Relaxed surfaces of SrB4O7 (Pmn21)

Miller indices refer to the conventional cell with roughly a = 10.7 Å, b = 4.4 Å, c = 4.2 Å. A slab's termination, or an adsorbate's site, needn't be the most stable one. Unless it was free, the lattice is the bulk crystal's, which may come from another functional.

A (021) slab (48 B, 84 O and 12 Sr atoms), relaxed in r2SCAN with the first 56 atoms held:
144
Lattice="9.5631 0 0 0 10.7191 0 0 0 27.7036" pbc="T T F"
B 3.811 2.669 11.625
B 8.676 4.056 11.56
B 8.676 6.664 11.56
B 3.811 8.05 11.625
Sr 8.801 0 12.067
O 8.48 5.36 12.153
O 3.484 1.453 12.272
O 3.484 9.267 12.272
O 4.002 3.844 12.418
O 4.002 6.875 12.418
O 6.467 1.516 12.56
O 6.467 9.204 12.56
O 1.301 2.383 12.705
O 8.445 2.977 12.65
Sr 1.983 5.36 12.746
O 8.445 7.743 12.65
O 1.301 8.336 12.705
O 1.73 0 12.96
B 2.329 1.304 13.138
O 6.291 3.907 13.068
O 6.291 6.812 13.068
B 2.329 9.415 13.138
B 7.008 2.691 13.17
B 7.008 8.028 13.17
B 4.92 4.056 13.522
B 4.92 6.664 13.522
B 0.054 2.669 13.588
B 0.054 8.05 13.588
Sr 5.044 0 14.029
O 4.724 5.36 14.116
O 9.291 1.453 14.235
O 9.291 9.267 14.235
O 0.246 3.844 14.381
O 0.246 6.875 14.381
O 2.71 1.516 14.522
O 2.71 9.204 14.522
O 4.689 2.977 14.613
O 4.689 7.743 14.613
O 7.108 2.383 14.668
Sr 7.79 5.36 14.709
O 7.108 8.336 14.668
O 7.537 0 14.922
O 2.534 3.907 15.031
O 2.534 6.812 15.031
B 8.136 1.304 15.1
B 3.252 2.691 15.132
B 3.252 8.028 15.132
B 8.136 9.415 15.1
B 1.164 4.056 15.485
B 1.164 6.664 15.485
B 5.862 2.669 15.55
B 5.862 8.05 15.55
Sr 1.288 0 15.992
O 0.968 5.36 16.078
O 5.535 1.453 16.197
O 5.535 9.267 16.197
O 1.579 1.422 8.321
O 1.579 9.297 8.321
Sr 7.018 0 8.389
B 2.582 2.324 8.358
O 2.261 3.679 8.448
O 2.261 7.041 8.448
B 2.582 8.395 8.358
O 3.922 1.892 8.528
O 3.922 8.827 8.528
O 6.329 2.661 8.71
O 6.329 8.058 8.71
O 8.789 2.324 8.754
O 8.789 8.395 8.754
O 9.327 0 8.964
Sr 0.254 5.36 8.989
B 0.284 1.36 9.106
B 0.284 9.359 9.106
B 4.988 2.759 9.196
B 4.988 7.96 9.196
O 4.439 4.067 9.343
O 4.439 6.652 9.343
B 7.594 2.583 9.573
B 3.054 4.139 9.56
B 3.054 6.58 9.56
B 7.594 8.136 9.573
Sr 2.982 0 10.102
O 2.587 5.36 10.109
O 7.319 1.419 10.415
O 7.78 3.835 10.417
O 7.78 6.884 10.417
O 7.319 9.3 10.415
O 0.722 1.532 10.556
O 0.722 9.187 10.556
O 5.035 2.32 10.749
O 2.668 3.012 10.727
O 2.668 7.707 10.727
O 5.035 8.399 10.749
Sr 5.891 5.36 10.837
O 5.485 0 10.957
O 0.502 3.925 11.13
O 0.502 6.794 11.13
B 6.088 1.31 11.155
B 1.232 2.693 11.168
B 1.232 8.026 11.168
B 6.088 9.409 11.155
O 6.053 3.859 16.328
O 6.053 6.86 16.328
Sr 4.086 5.36 16.414
O 8.534 1.491 16.515
O 8.534 9.228 16.515
O 0.961 2.993 16.629
O 0.961 7.726 16.629
O 3.35 2.389 16.658
O 3.35 8.33 16.658
O 3.772 0 16.822
B 4.365 1.269 17.067
O 8.318 3.865 17.107
O 8.318 6.854 17.107
B 4.365 9.45 17.067
B 9.027 2.652 17.2
B 9.027 8.067 17.2
B 2.124 2.637 17.506
B 6.907 4.036 17.531
B 6.907 6.683 17.531
B 2.124 8.082 17.506
Sr 6.994 0 17.811
O 6.721 5.36 18.075
O 1.81 1.414 18.211
O 1.81 9.305 18.211
O 2.338 3.792 18.394
Sr 0.167 5.36 18.436
O 2.338 6.927 18.394
O 4.715 1.489 18.466
O 6.548 2.973 18.501
O 6.548 7.746 18.501
O 4.715 9.23 18.466
O 9.241 2.278 18.623
O 9.241 8.441 18.623
B 0.565 1.253 18.728
B 0.565 9.466 18.728
B 5.265 2.697 18.808
B 5.265 8.022 18.808
O 0.112 0 19.143
B 3.27 4.18 19.324
B 3.27 6.539 19.324
O 4.496 3.65 19.479
O 4.496 7.069 19.479
O 2.942 5.36 19.994

A (212) slab (48 B, 84 O and 12 Sr atoms), relaxed in r2SCAN with the first 56 atoms held:
144
Lattice="9.8191 0 0 1.8291 11.3804 0 0 0 26.9844" pbc="T T F"
O 8.63 6.871 11.568
Sr 4.225 5.296 11.664
O 3.308 1.187 11.772
B 5.773 2.526 11.842
O 6.408 3.789 11.762
B 1.778 8.196 11.849
B 7.233 6.784 11.953
O 10.124 11.095 11.968
O 6.573 1.365 12.083
B 9.537 9.794 12.202
O 0.94 3.009 12.344
B 9.258 2.734 12.491
O 6.764 8.14 12.543
B 5.263 8.446 12.484
O 8.63 4.016 12.586
O 2.413 7.168 12.587
O 5.137 9.831 12.748
Sr 2.834 11.357 12.703
B 7.233 4.327 12.829
O 10.619 8.868 12.819
O 7.034 5.754 12.949
O 4.795 2.619 13.018
B 3.713 1.512 13.126
O 8.402 9.89 13.101
O 4.635 7.513 13.368
Sr 10.049 5.938 13.464
O 9.132 1.829 13.572
B 1.778 3.168 13.642
O 2.413 4.431 13.563
B 7.602 8.838 13.65
O 4.299 0.357 13.769
B 3.238 7.426 13.753
O 2.578 2.007 13.883
B 5.542 10.436 14.003
O 6.764 3.651 14.144
B 5.263 3.377 14.292
O 2.769 8.782 14.343
B 11.087 9.088 14.284
O 4.635 4.658 14.387
O 8.237 7.81 14.387
Sr 6.829 0.619 14.503
O 10.961 10.473 14.548
B 3.238 4.969 14.629
O 6.624 9.51 14.619
O 3.039 6.397 14.749
O 0.8 3.261 14.819
B 9.537 2.154 14.927
O 4.407 10.532 14.901
O 10.459 8.155 15.169
Sr 6.054 6.581 15.265
O 5.137 2.471 15.372
B 7.602 3.811 15.443
O 8.237 5.073 15.363
B 3.607 9.48 15.45
O 0.304 0.999 15.569
B 9.062 8.068 15.553
O 10.554 8.041 7.586
O 6.804 5.506 8.137
B 9.992 7.22 8.382
O 8.251 9.851 8.367
O 6.531 2.643 8.748
B 5.642 5.48 8.656
O 8.765 1.992 8.805
O 10.36 5.979 8.904
B 7.854 8.735 8.876
Sr 10.622 10.047 8.905
O 4.927 6.77 8.988
B 7.483 1.707 9.133
O 3.294 8.467 9.123
O 4.949 4.369 9.214
B 3.549 7.14 9.187
O 8.793 7.635 9.23
B 5.464 3.129 9.431
O 6.587 8.566 9.419
O 2.937 1.33 9.511
O 2.779 6.177 9.699
B 1.998 0.364 9.77
Sr 8.416 4.729 9.763
O 0.644 0.631 9.909
O 7.237 0.636 9.949
B 9.731 1.921 9.916
O 0.616 3.114 9.943
B 5.822 7.58 10.047
O 4.259 10.464 10.023
B 1.377 6.095 10.084
B 3.681 9.161 10.343
O 4.951 2.373 10.515
B 3.329 2.097 10.671
O 10.762 7.495 10.737
B 9.279 7.803 10.727
O 6.404 6.526 10.787
Sr 6.793 10.774 10.771
O 2.815 3.388 10.862
O 9.141 9.196 10.945
B 1.421 3.673 10.989
O 4.819 8.264 10.974
O 1.152 5.102 11.073
O 8.831 1.927 11.233
O 2.585 9.255 11.267
B 7.733 0.875 11.368
O 8.411 2.647 15.68
B 11.387 11.087 15.824
O 2.787 4.282 15.909
B 1.325 4.043 16.043
O 8.537 9.335 16.11
B 7.148 9.667 16.129
O 10.487 5.311 16.176
O 4.218 8.428 16.178
Sr 2.906 1.329 16.334
B 9.066 5.599 16.42
O 2.645 10.174 16.421
O 7.006 11.114 16.459
O 6.605 3.909 16.576
O 8.896 7.023 16.553
B 5.588 2.854 16.736
O 10.286 11.228 16.739
O 6.415 8.81 17
O 1.167 3.158 17.196
O 4.345 5.668 17.258
Sr 1.934 7.341 17.286
B 6.01 0.31 17.408
O 6.203 1.648 17.394
B 3.682 4.401 17.378
B 4.991 8.771 17.384
O 4.42 3.227 17.497
O 8.667 4.953 17.735
B 9.773 10.306 17.661
B 3.327 10.676 17.701
O 4.479 9.99 17.977
B 5.231 6.364 18.059
O 1.1 0.426 18.199
Sr 8.779 2.005 18.18
B 7.206 4.625 18.245
O 10.335 9.223 18.163
B 1.492 3.884 18.344
O 6.506 5.909 18.291
O 8.581 10.874 18.264
O 2.657 4.544 18.399
O 4.899 7.654 18.366
Sr 8.186 8.118 18.683
B 9.589 5.214 18.871
O 7.236 3.696 19.14
O 9.834 6.429 19.235
O 10.296 4.052 19.258

A (012) slab (48 B, 84 O and 12 Sr atoms), relaxed in r2SCAN with the first 51 atoms held:
144
Lattice="9.8191 0 0 0 10.7191 0 0 0 26.8686" pbc="T T F"
O 7.034 5.36 11.389
O 2.413 3.907 11.523
O 2.413 6.812 11.523
O 6.764 2.977 11.808
O 6.764 7.743 11.808
B 5.263 2.669 11.855
Sr 0.23 5.36 11.936
B 5.263 8.05 11.855
B 9.537 1.304 12.043
B 9.537 9.415 12.043
O 0.304 0 12.259
O 0.8 2.383 12.313
O 0.8 8.336 12.313
O 4.635 3.844 12.375
O 4.635 6.875 12.375
O 5.137 1.453 12.569
O 5.137 9.267 12.569
B 3.238 4.056 12.708
B 3.238 6.664 12.708
O 8.402 1.516 12.922
O 8.402 9.204 12.922
Sr 2.834 0 13.039
B 7.602 2.691 13.085
B 7.602 8.028 13.085
O 3.039 5.36 13.3
O 8.237 3.907 13.434
O 8.237 6.812 13.434
O 2.769 2.977 13.719
O 2.769 7.743 13.719
B 1.268 2.669 13.766
Sr 6.054 5.36 13.848
B 1.268 8.05 13.766
B 5.542 1.304 13.954
B 5.542 9.415 13.954
O 6.129 0 14.171
O 6.624 2.383 14.224
O 6.624 8.336 14.224
O 0.64 3.844 14.286
O 0.64 6.875 14.286
O 1.142 1.453 14.48
O 1.142 9.267 14.48
B 9.062 4.056 14.619
B 9.062 6.664 14.619
O 4.407 1.516 14.833
O 4.407 9.204 14.833
Sr 8.658 0 14.951
B 3.607 2.691 14.996
B 3.607 8.028 14.996
O 8.863 5.36 15.212
O 4.242 3.907 15.346
O 4.242 6.812 15.346
O 0.496 6.458 7.127
B 1.409 6.254 8.014
O 4.849 3.087 8.132
O 2.719 6.716 8.133
O 2.606 3.7 8.183
O 4.873 7.53 8.154
B 3.564 2.691 8.287
Sr 8.378 5.678 8.266
B 3.536 7.818 8.274
O 8.305 10.714 8.3
O 8.815 2.321 8.523
B 7.862 1.306 8.551
O 8.776 8.396 8.575
B 7.836 9.401 8.571
O 3.219 1.466 8.749
O 3.177 9.05 8.754
O 6.58 1.524 8.929
O 6.533 9.206 8.895
B 1.542 3.943 8.999
O 1.056 5.198 9.037
B 5.764 2.708 9.202
B 5.763 8.001 9.197
Sr 1.028 10.521 9.336
O 6.427 3.914 9.597
O 6.488 6.825 9.599
B 9.226 2.652 9.891
O 0.988 2.962 9.858
O 0.923 7.877 9.939
Sr 4.349 5.433 10.035
B 9.315 8.085 9.959
B 3.731 1.244 10.121
B 3.706 9.371 10.12
O 4.283 10.674 10.28
O 4.835 2.318 10.402
O 8.65 3.847 10.445
O 4.84 8.345 10.405
O 8.671 6.873 10.507
O 9.156 1.446 10.645
O 9.051 9.312 10.686
B 7.244 4.054 10.795
B 7.27 6.681 10.828
O 2.596 1.492 11.023
O 2.61 9.202 11.037
B 1.733 8.03 11.139
B 1.808 2.652 11.228
Sr 6.73 10.706 11.249
O 8.614 3.006 15.645
O 8.596 7.767 15.605
B 7.133 2.649 15.725
Sr 2.138 5.27 15.668
B 7.102 8.078 15.694
B 1.619 1.382 15.853
B 1.53 9.437 15.886
O 2.625 2.401 16.038
O 2.139 0.006 16.136
O 6.455 3.798 16.229
O 6.475 6.889 16.209
O 2.621 8.341 16.19
O 7.02 1.418 16.397
O 6.953 9.306 16.369
B 5.091 6.616 16.519
B 5.051 4.054 16.564
O 0.473 1.564 16.726
O 0.404 9.234 16.778
Sr 4.634 0.495 17.022
B 9.434 2.657 17.017
B 9.336 8.09 16.97
O 4.902 5.348 17.092
O 0.223 6.848 17.279
O 0.276 3.924 17.411
O 4.54 7.572 17.567
B 3.102 8.147 17.617
O 4.625 3.045 17.691
B 7.495 1.307 17.843
Sr 7.797 5.314 17.79
B 7.404 9.392 17.774
O 8.531 2.314 18.042
O 8.367 8.318 17.998
O 8.009 10.683 18.069
B 3.249 2.782 18.184
O 2.498 3.95 18.331
B 1.207 4.343 18.323
B 1.117 6.653 18.287
B 4.928 8.731 18.277
O 3.644 9.319 18.343
O 2.233 7.4 18.434
Sr 0.814 0.19 18.599
O 2.924 1.596 18.641
O 6.1 9.23 18.588
O 6.309 1.609 18.67
B 5.912 2.917 18.708
O 0.918 5.505 19.041
O 6.364 4.001 19.205

A (100) slab (8 B, 14 O and 2 Sr atoms), relaxed in r2SCAN with the first 11 atoms held:
24
Lattice="4.2379 0 0 0 4.4287 0 0 0 24.8151" pbc="T T F"
O 2.668 2.848 10.24
O 0.94 1.212 10.303
B 2.365 1.444 10.451
O 2.814 1.009 11.756
Sr 0.371 3.492 11.756
B 2.365 1.444 13.06
O 0.94 1.212 13.208
O 2.668 2.848 13.271
O 3.075 0.585 14.139
B 0.351 0.79 14.424
B 2.47 3.639 14.446
O 3.11 3.205 7.873
O 0.614 1.614 7.956
B 0.153 2.861 8.089
O 0.966 3.845 8.748
B 2.489 3.67 9.048
B 0.353 0.792 9.074
O 3.089 0.579 9.391
O 0.966 3.86 14.734
O 0.528 1.584 15.613
O 3.048 3.212 15.671
B 0.256 3.011 15.919
Sr 2.421 0.844 16.92
O 0.653 3.418 17.183

A (111) slab (32 B, 56 O and 8 Sr atoms), relaxed in r2SCAN with the first 38 atoms held:
96
Lattice="6.1297 0 0 2.93 11.1479 0 0 0 27.242" pbc="T T F"
B 5.268 9.991 11.67
O 6.069 4.221 11.819
O 7.976 8.207 11.828
O 3.693 4.128 11.914
Sr 5.196 0.104 12.005
O 1.714 0.091 12.051
B 2.338 1.351 12.387
B 3.258 8.362 12.405
O 1.226 2.411 12.605
O 6.069 7.014 12.616
B 4.916 4.125 12.695
O 3.693 7.043 12.746
B 6.782 8.22 12.822
O 6.073 9.461 12.756
Sr 1.885 5.322 13.25
B 4.916 6.633 13.411
O 3.155 9.334 13.429
O 5.046 2.783 13.463
O 3.143 1.228 13.588
O 4.921 5.207 13.654
B 6.457 2.346 13.871
O 6.355 0.98 14.227
O 7.356 8.135 14.24
B 3.852 2.247 14.3
B 8.468 9.15 14.614
O 3.139 3.38 14.763
O 5.046 7.366 14.772
O 6.893 3.287 14.858
Sr 5.196 10.411 14.949
O 7.843 10.398 14.995
B 5.538 0.51 15.331
B 6.457 7.521 15.35
O 4.426 1.57 15.549
B 1.986 3.284 15.639
O 3.139 6.173 15.561
O 6.893 6.202 15.69
O 3.143 8.62 15.7
B 3.852 7.379 15.766
O 2.568 3.19 7.894
O 6.529 2.463 8.176
B 1.229 3.521 8.179
O 6.956 10.04 8.387
B 3.509 3.924 8.589
O 7.016 4.801 8.579
O 4.721 1.065 8.82
O 3.197 5.235 8.926
O 4.762 9.258 8.903
B 7.908 10.853 8.919
Sr 2.14 0.734 9.043
B 5.46 2.257 9.196
O 4.599 3.44 9.179
B 1.881 5.404 9.357
B 6.132 9.318 9.386
O 2.889 7.961 9.62
O 2.876 10.452 9.652
O 6.596 8.026 9.767
B 3.642 9.138 9.767
Sr 5.023 6.279 10.345
B 7.838 7.649 10.34
O 7.731 6.169 10.436
O 6.065 2.103 10.527
O 6.144 10.247 10.549
O 1.857 3.563 10.601
B 3.023 3.18 11.222
O 3.22 1.829 11.293
B 6.766 3.079 11.307
O 4.14 9.034 11.282
Sr 5.056 4.419 16.18
O 2.127 1.946 16.369
B 1.982 5.798 16.381
O 6.354 8.517 16.355
O 0.213 0.403 16.536
O 1.981 4.35 16.597
B 3.541 1.56 16.807
O 3.503 0.155 17.18
O 4.486 7.334 17.224
B 0.915 1.409 17.301
B 5.618 8.335 17.565
O 3.979 2.525 17.725
O 2.001 6.422 17.697
O 6.36 2.543 17.79
B 5.379 10.9 17.95
O 5.046 9.593 18.052
O 1.59 0.71 18.416
B 7.016 6.57 18.484
B 3.788 6.957 18.546
Sr 8.573 10.003 18.51
B 5.158 2.233 18.7
O 6.382 7.745 18.651
O 4.117 5.565 18.842
Sr 2.218 3.53 19.032
O 6.526 5.384 19.07
B 5.226 4.852 19.234
O 5.097 1.07 19.341
O 3.334 7.836 19.363
O 5.081 3.567 19.599

A (012) slab (48 B, 84 O and 12 Sr atoms), relaxed in r2SCAN with the first 54 atoms held:
144
Lattice="9.8191 0 0 0 10.7191 0 0 0 27.2472" pbc="T T F"
O 2.578 1.516 11.523
O 2.578 9.204 11.523
Sr 6.829 0 11.64
B 1.778 2.691 11.686
B 1.778 8.028 11.686
O 7.034 5.36 11.901
O 2.413 3.907 12.036
O 2.413 6.812 12.036
O 6.764 2.977 12.321
O 6.764 7.743 12.321
B 5.263 2.669 12.368
Sr 0.23 5.36 12.449
B 5.263 8.05 12.368
B 9.537 1.304 12.555
B 9.537 9.415 12.555
O 0.304 0 12.772
O 0.8 2.383 12.825
O 0.8 8.336 12.825
O 4.635 3.844 12.888
O 4.635 6.875 12.888
O 5.137 1.453 13.081
O 5.137 9.267 13.081
B 3.238 4.056 13.22
B 3.238 6.664 13.22
O 8.402 1.516 13.434
O 8.402 9.204 13.434
Sr 2.834 0 13.552
B 7.602 2.691 13.598
B 7.602 8.028 13.598
O 3.039 5.36 13.813
O 8.237 3.907 13.947
O 8.237 6.812 13.947
O 2.769 2.977 14.232
O 2.769 7.743 14.232
B 1.268 2.669 14.279
B 1.268 8.05 14.279
Sr 6.054 5.36 14.361
B 5.542 1.304 14.467
B 5.542 9.415 14.467
O 6.129 0 14.683
O 6.624 2.383 14.737
O 6.624 8.336 14.737
O 0.64 3.844 14.799
O 0.64 6.875 14.799
O 1.142 1.453 14.993
O 1.142 9.267 14.993
B 9.062 4.056 15.132
B 9.062 6.664 15.132
O 4.407 1.516 15.346
O 4.407 9.204 15.346
Sr 8.658 0 15.463
B 3.607 2.691 15.509
B 3.607 8.028 15.509
O 8.863 5.36 15.724
O 0.634 1.596 7.392
O 0.634 9.123 7.392
B 0.087 2.562 8
B 0.087 8.157 8
O 0.404 3.899 8.195
O 0.404 6.82 8.195
O 4.877 3.132 8.638
O 4.877 7.587 8.638
O 8.266 0 8.777
B 3.558 2.818 8.851
O 2.706 3.883 8.935
Sr 8.284 5.36 8.871
O 2.706 6.836 8.935
B 3.558 7.901 8.851
B 7.792 1.278 9.019
O 8.722 2.346 8.957
O 8.722 8.373 8.957
B 7.792 9.441 9.019
Sr 1.234 0 9.074
O 3.243 1.549 9.253
B 1.338 4.088 9.297
B 1.338 6.631 9.297
O 3.243 9.17 9.253
O 6.553 1.521 9.447
O 6.553 9.199 9.447
B 5.732 2.735 9.723
B 5.732 7.984 9.723
O 1.116 5.36 9.923
O 6.448 3.914 10.116
O 6.448 6.805 10.116
O 0.919 2.981 10.383
O 0.919 7.738 10.383
B 9.294 2.692 10.539
Sr 4.189 5.36 10.523
B 9.294 8.027 10.539
B 3.694 1.285 10.639
B 3.694 9.434 10.639
O 4.273 0 10.823
O 4.837 2.353 10.917
O 4.837 8.366 10.917
O 8.636 3.857 10.982
O 8.636 6.862 10.982
O 9.098 1.46 11.156
O 9.098 9.26 11.156
B 7.217 4.047 11.338
B 7.217 6.672 11.338
O 4.287 3.91 15.841
O 4.287 6.809 15.841
B 7.115 2.692 16.217
O 8.61 2.97 16.16
Sr 2.262 5.36 16.211
O 8.61 7.749 16.16
B 7.115 8.027 16.217
B 1.638 1.362 16.358
B 1.638 9.357 16.358
O 2.597 2.413 16.541
O 2.597 8.306 16.541
O 2.187 0 16.613
O 6.492 3.821 16.743
O 6.492 6.898 16.743
O 6.96 1.418 16.954
O 6.96 9.302 16.954
B 5.032 4.026 17.131
B 5.032 6.693 17.131
O 0.457 1.481 17.279
O 0.457 9.238 17.279
Sr 4.523 0 17.486
B 9.477 2.608 17.533
B 9.477 8.111 17.533
O 4.93 5.36 17.671
O 0.274 3.838 17.936
O 0.274 6.881 17.936
B 7.645 1.251 18.128
O 4.66 3.008 18.09
Sr 7.893 5.36 18.056
O 4.66 7.712 18.09
B 7.645 9.468 18.128
O 8.469 2.246 18.556
B 3.419 2.691 18.622
B 3.419 8.028 18.622
O 8.469 8.474 18.556
O 7.631 0 18.749
O 2.505 3.768 18.901
B 1.252 4.208 18.858
B 1.252 6.511 18.858
O 2.505 6.951 18.901
Sr 1.374 0 19.148
O 3.175 1.475 19.109
O 3.175 9.244 19.109
O 0.892 5.36 19.568
